Relaxed structures from a DFT study of HCO adsorbed on Al/Ni-terminated NiAl(110)

They can include metastable forms and reference structures, such as a clean host or a free molecule. Learned potentials proposed many of the starting structures, and made any amorphous part.

A slab (Al32CHNi32O), relaxed in rev-vdW-DF2 with the first 32 atoms held:
67
Lattice="9.9787 0 0 -3.3262 9.408 0 0 0 22.5" pbc="T T F"
Ni 0 0 6
Al 2.495 0 6
Ni 4.989 0 6
Al 7.484 0 6
Al -0.832 2.352 6
Ni 1.663 2.352 6
Al 4.158 2.352 6
Ni 6.652 2.352 6
Ni -1.663 4.704 6
Al 0.832 4.704 6
Ni 3.326 4.704 6
Al 5.821 4.704 6
Al -2.495 7.056 6
Ni 0 7.056 6
Al 2.495 7.056 6
Ni 4.989 7.056 6
Al 0.832 1.176 8.037
Ni 3.326 1.176 8.037
Al 5.821 1.176 8.037
Ni 8.316 1.176 8.037
Ni 0 3.528 8.037
Al 2.495 3.528 8.037
Ni 4.989 3.528 8.037
Al 7.484 3.528 8.037
Al -0.832 5.88 8.037
Ni 1.663 5.88 8.037
Al 4.158 5.88 8.037
Ni 6.653 5.88 8.037
Ni -1.663 8.232 8.037
Al 0.832 8.232 8.037
Ni 3.326 8.232 8.037
Al 5.821 8.232 8.037
Ni 4.98 0.01 10.028
Ni 6.647 2.35 10.024
Al 4.153 2.365 10.038
Ni 3.333 4.723 10.02
Ni 0.003 7.061 10.023
Al 2.493 7.066 10.049
Ni 4.994 7.051 10.027
Al 7.478 7.052 10.041
Al 4.14 9.389 10.032
Ni 9.97 0.02 10.073
Ni 1.634 2.334 10.103
Al -0.829 2.358 10.091
Ni -1.63 4.691 10.068
Al 0.84 4.705 10.063
Al 5.83 4.704 10.05
Al -0.835 9.406 10.052
Ni 8.239 1.105 11.928
Ni 3.333 1.2 11.943
Ni 4.984 3.541 11.974
Ni 1.672 5.931 11.972
Ni 6.645 5.882 11.976
Ni -1.673 8.206 11.96
Ni 3.307 8.229 11.982
Al 7.449 3.525 12.141
Ni -0.058 3.6 12.109
Al 2.51 3.568 12.103
Al -0.841 5.922 12.145
Al 5.799 1.182 12.17
Al 4.154 5.89 12.167
Al 5.804 8.21 12.163
Al 0.816 8.257 12.167
Al 0.866 1.092 12.277
C 0.168 2.925 13.822
O 0.586 1.73 14.053
H -0.031 3.512 14.743

A slab (Al32CHNi32O), relaxed in rev-vdW-DF2 with the first 32 atoms held:
67
Lattice="9.9787 0 0 -3.3262 9.408 0 0 0 22.5" pbc="T T F"
Ni 0 0 6
Al 2.495 0 6
Ni 4.989 0 6
Al 7.484 0 6
Al -0.832 2.352 6
Ni 1.663 2.352 6
Al 4.158 2.352 6
Ni 6.652 2.352 6
Ni -1.663 4.704 6
Al 0.832 4.704 6
Ni 3.326 4.704 6
Al 5.821 4.704 6
Al -2.495 7.056 6
Ni 0 7.056 6
Al 2.495 7.056 6
Ni 4.989 7.056 6
Al 0.832 1.176 8.037
Ni 3.326 1.176 8.037
Al 5.821 1.176 8.037
Ni 8.316 1.176 8.037
Ni 0 3.528 8.037
Al 2.495 3.528 8.037
Ni 4.989 3.528 8.037
Al 7.484 3.528 8.037
Al -0.832 5.88 8.037
Ni 1.663 5.88 8.037
Al 4.158 5.88 8.037
Ni 6.653 5.88 8.037
Ni -1.663 8.232 8.037
Al 0.832 8.232 8.037
Ni 3.326 8.232 8.037
Al 5.821 8.232 8.037
Ni 6.658 2.346 10.023
Al 9.138 2.347 10.043
Ni -1.654 4.69 10.027
Al 0.845 4.708 10.035
Ni 3.332 4.731 10.014
Al 5.824 4.699 10.046
Al 7.472 7.037 10.038
Ni -0.01 7.063 10.039
Al 2.496 7.071 10.041
Ni 4.986 7.057 10.02
Al 4.154 9.402 10.044
Al 2.487 0.002 10.099
Ni 4.958 0.019 10.059
Ni 1.661 2.322 10.09
Al 4.156 2.361 10.084
Ni -3.298 9.405 10.088
Ni 0.008 3.55 11.937
Ni 8.29 1.151 11.967
Ni 5.021 3.571 11.989
Ni 6.65 5.846 11.975
Ni 1.67 5.909 11.963
Ni 3.337 8.232 11.979
Ni 3.455 1.232 12.125
Al 2.515 3.603 12.107
Ni -1.661 8.071 12.057
Al 0.863 8.22 12.104
Al 0.716 1.239 12.188
Al 5.859 1.194 12.177
Al 7.5 3.515 12.171
Al -0.818 5.828 12.166
Al 4.168 5.893 12.168
Al 5.821 8.206 12.157
C -0.822 9.155 13.398
O 1.959 0.996 13.552
H -0.285 8.874 14.327

A slab (Al32CHNi32O), relaxed in rev-vdW-DF2 with the first 32 atoms held:
67
Lattice="9.9787 0 0 -3.3262 9.408 0 0 0 22.5" pbc="T T F"
Ni 0 0 6
Al 2.495 0 6
Ni 4.989 0 6
Al 7.484 0 6
Al -0.832 2.352 6
Ni 1.663 2.352 6
Al 4.158 2.352 6
Ni 6.652 2.352 6
Ni -1.663 4.704 6
Al 0.832 4.704 6
Ni 3.326 4.704 6
Al 5.821 4.704 6
Al -2.495 7.056 6
Ni 0 7.056 6
Al 2.495 7.056 6
Ni 4.989 7.056 6
Al 0.832 1.176 8.037
Ni 3.326 1.176 8.037
Al 5.821 1.176 8.037
Ni 8.316 1.176 8.037
Ni 0 3.528 8.037
Al 2.495 3.528 8.037
Ni 4.989 3.528 8.037
Al 7.484 3.528 8.037
Al -0.832 5.88 8.037
Ni 1.663 5.88 8.037
Al 4.158 5.88 8.037
Ni 6.653 5.88 8.037
Ni -1.663 8.232 8.037
Al 0.832 8.232 8.037
Ni 3.326 8.232 8.037
Al 5.821 8.232 8.037
Ni 0.008 0.004 10.026
Al 7.495 0.008 10.032
Al 4.154 2.341 10.043
Ni 6.661 2.342 10.012
Al 9.139 2.345 10.029
Ni -1.66 4.713 10.019
Al 5.829 4.706 10.045
Ni 0.004 7.045 10.016
Al -2.489 7.069 10.039
Al -0.825 9.403 10.045
Ni 1.669 9.403 10.024
Ni 1.661 2.365 10.055
Al 0.837 4.694 10.064
Ni 3.342 4.701 10.119
Al 2.492 7.035 10.117
Ni 4.981 7.057 10.058
Ni -0.081 3.473 11.941
Ni 5.022 3.493 11.916
Ni 3.382 8.319 11.947
Ni 3.329 1.145 11.973
Ni 8.321 1.188 11.971
Ni 6.688 5.905 11.95
Ni -1.656 8.247 11.967
Ni 1.519 5.83 12.072
Al 0.842 8.219 12.141
Al 0.828 1.173 12.171
Al 5.825 1.18 12.164
Al 2.497 3.461 12.227
Al 7.464 3.534 12.159
Al -0.867 5.887 12.165
Al 5.849 8.257 12.174
Al 4.268 5.91 12.251
C 2.353 4.956 13.66
O 3.46 5.677 13.885
H 1.72 4.845 14.557
